Relaxed structures: Y4Si3

One point defect at a time was put into Y4Si3: Y vacancy; O interstitial. The perfect cell has 28 atoms. Its lattice was held, and the atoms relaxed.

Y4Si3 (I-43d), relaxed in r2SCAN:
{"group": "I-43d", "cell": {"a": 8.796}, "sites": [["Si", "12a", 0, 0.25, 0.375], ["Y", "16c", 0.0658, 0.0658, 0.0658]]}

Y4Si3 (I-43d), relaxed in PBEsol:
{"group": "I-43d", "cell": {"a": 8.678}, "sites": [["Si", "12a", 0, 0.25, 0.375], ["Y", "16c", 0.0672, 0.0672, 0.0672]]}

A neutral Y vacancy in Y4Si3 (I-43d), 28-atom cell, relaxed in r2SCAN:
{"group": "R3", "cell": {"a": 12.44, "c": 15.235}, "sites": [["Si", "9b", 0.1615, 0.4465, 0.6996], ["Si", "9b", 0.1639, 0.4552, 0.2061], ["Si", "9b", 0.166, 0.7053, 0.4566], ["Si", "9b", 0.1709, 0.7167, 0.9675], ["Y", "3a", 0, 0, 0.4284], ["Y", "3a", 0, 0, 0.6812], ["Y", "3a", 0, 0, 0.9346], ["Y", "9b", 0.0435, 0.4568, 0.0232], ["Y", "9b", 0.0446, 0.4548, 0.5223], ["Y", "9b", 0.0455, 0.5966, 0.2677], ["Y", "9b", 0.0704, 0.8151, 0.1147]]}

A neutral Y vacancy in Y4Si3 (I-43d), 28-atom cell, relaxed in PBEsol:
{"group": "R3", "cell": {"a": 12.272, "c": 15.03}, "sites": [["Si", "9b", 0.161, 0.4453, 0.6989], ["Si", "9b", 0.163, 0.4551, 0.206], ["Si", "9b", 0.1654, 0.7044, 0.4563], ["Si", "9b", 0.1718, 0.7176, 0.9684], ["Y", "3a", 0, 0, 0.4289], ["Y", "3a", 0, 0, 0.6793], ["Y", "3a", 0, 0, 0.9327], ["Y", "9b", 0.0436, 0.4563, 0.0239], ["Y", "9b", 0.0453, 0.4539, 0.5224], ["Y", "9b", 0.0462, 0.5993, 0.2675], ["Y", "9b", 0.0692, 0.8161, 0.1155]]}

A neutral O interstitial in Y4Si3 (I-43d), 28-atom cell, relaxed in r2SCAN:
29
Lattice="0 8.7961 0 8.7961 0 0 0 0 -8.7961" pbc="T T T"
Si 6.486 5.566 -8.742
Si 2.159 7.765 -8.749
Y 3.705 4.994 -8.304
Y 4.963 8.293 -8.234
Si 4.303 2.241 -7.739
Y 1.53 1.64 -7.164
Y 7.071 2.831 -7.189
Si 7.655 0.068 -6.607
Si 0.857 4.374 -6.619
O 3.536 5.719 -6.203
Y 7.232 6.087 -5.994
Y 1.722 7.137 -5.977
Si 4.498 6.795 -5.219
Y 4.916 0.726 -4.986
Y 3.698 3.856 -5.027
Si 2.123 1.156 -4.391
Si 6.479 3.382 -4.406
Y 8.158 0.592 -3.836
Y 0.473 3.837 -3.824
Si 8.747 6.634 -3.267
Y 5.965 6.042 -2.748
Y 2.716 7.271 -2.697
Si 3.168 4.458 -2.27
Si 5.442 0.035 -2.226
Y 2.68 1.706 -1.621
Y 5.924 2.805 -1.643
Si 8.696 2.247 -1.117
Y 0.463 5.012 -0.581
Y 8.182 8.269 -0.569

A neutral O interstitial in Y4Si3 (I-43d), 28-atom cell, relaxed in PBEsol:
29
Lattice="0 8.6777 0 8.6777 0 0 0 0 -8.6777" pbc="T T T"
Si 6.407 5.478 -8.62
Si 2.123 7.671 -8.631
Y 3.645 4.942 -8.195
Y 4.905 8.165 -8.107
Si 4.246 2.211 -7.638
Y 1.505 1.612 -7.083
Y 6.984 2.791 -7.109
Si 7.555 0.058 -6.514
Si 0.85 4.314 -6.533
O 3.441 5.65 -6.12
Y 7.139 5.986 -5.901
Y 1.672 7.063 -5.877
Si 4.445 6.706 -5.141
Y 3.647 3.797 -4.975
Y 4.868 0.726 -4.928
Si 6.402 3.339 -4.35
Si 2.098 1.135 -4.334
Y 8.037 0.598 -3.769
Y 0.482 3.773 -3.762
Si 8.631 6.544 -3.221
Y 5.879 5.945 -2.712
Y 2.689 7.192 -2.664
Si 3.13 4.403 -2.252
Si 5.369 0.03 -2.194
Y 2.659 1.674 -1.591
Y 5.834 2.779 -1.611
Si 8.581 2.217 -1.099
Y 0.473 4.958 -0.587
Y 8.056 8.142 -0.573
